Relaxed structures: Fm-3m Au(100) on I4/mmm SnF4(001)

2 cells of Au(100) on 1 of SnF4(001), with [010] along [100]; the film is strained by −1.1% and −1.1% in the plane and +1.8% along its normal. The learned potential PET-MAD placed the film on the substrate, for up to three pairs of terminations. DFT then relaxed up to 6 Å on each side of the interface, with the rest of the substrate held and the rest of the film rigid, and the same atoms of each slab alone.

The interface (Au12F20Sn5), relaxed in r2SCAN+rVV10:
37
Lattice="4.0647 0 0 0 4.0647 0 0 0 46.08" pbc="T T F"
F 4.053 0 7.064
F 4.063 2.03 8.926
F 2.028 4.061 8.927
Sn 4.061 4.061 8.941
F 4.061 0.003 10.831
F 2.03 2.034 10.964
F 2.032 0 12.856
F 0 2.032 12.856
Sn 2.032 2.032 12.856
F 0 0 14.759
F 2.032 2.032 14.756
Sn 0 0 16.659
F 2.032 0 16.659
F 0 2.032 16.659
F 0 0 18.559
F 2.032 2.032 18.562
F 2.032 0 20.462
F 0 2.032 20.462
Sn 2.032 2.032 20.462
F 2.031 2.031 22.363
F 0.002 4.063 22.364
F 0.001 2.03 24.346
Sn 0.001 4.062 24.253
F 2.033 4.064 24.345
F 0.001 4.06 26.156
Au 0.014 1.976 28.54
Au 2.046 4.006 28.54
Au 2.047 1.973 30.598
Au 0.015 4.005 30.604
Au 0.016 1.971 32.708
Au 2.048 4.003 32.708
Au 2.049 1.97 34.803
Au 0.017 4.002 34.803
Au 0.011 1.962 36.909
Au 2.043 3.994 36.909
Au 2.044 1.962 38.995
Au 0.012 3.994 38.995

The strained slab of Fm-3m Au(100) alone (Au12), relaxed in r2SCAN+rVV10:
12
Lattice="4.0647 0 0 0 4.0647 0 0 0 24" pbc="T T F"
Au 0.023 1.964 6.76
Au 2.056 3.996 6.76
Au 2.054 1.964 8.845
Au 0.022 3.996 8.845
Au 0.022 1.964 10.951
Au 2.054 3.996 10.951
Au 2.057 1.966 13.048
Au 0.024 3.998 13.048
Au 0.018 1.957 15.154
Au 2.051 3.99 15.154
Au 2.052 1.958 17.24
Au 0.019 3.99 17.24
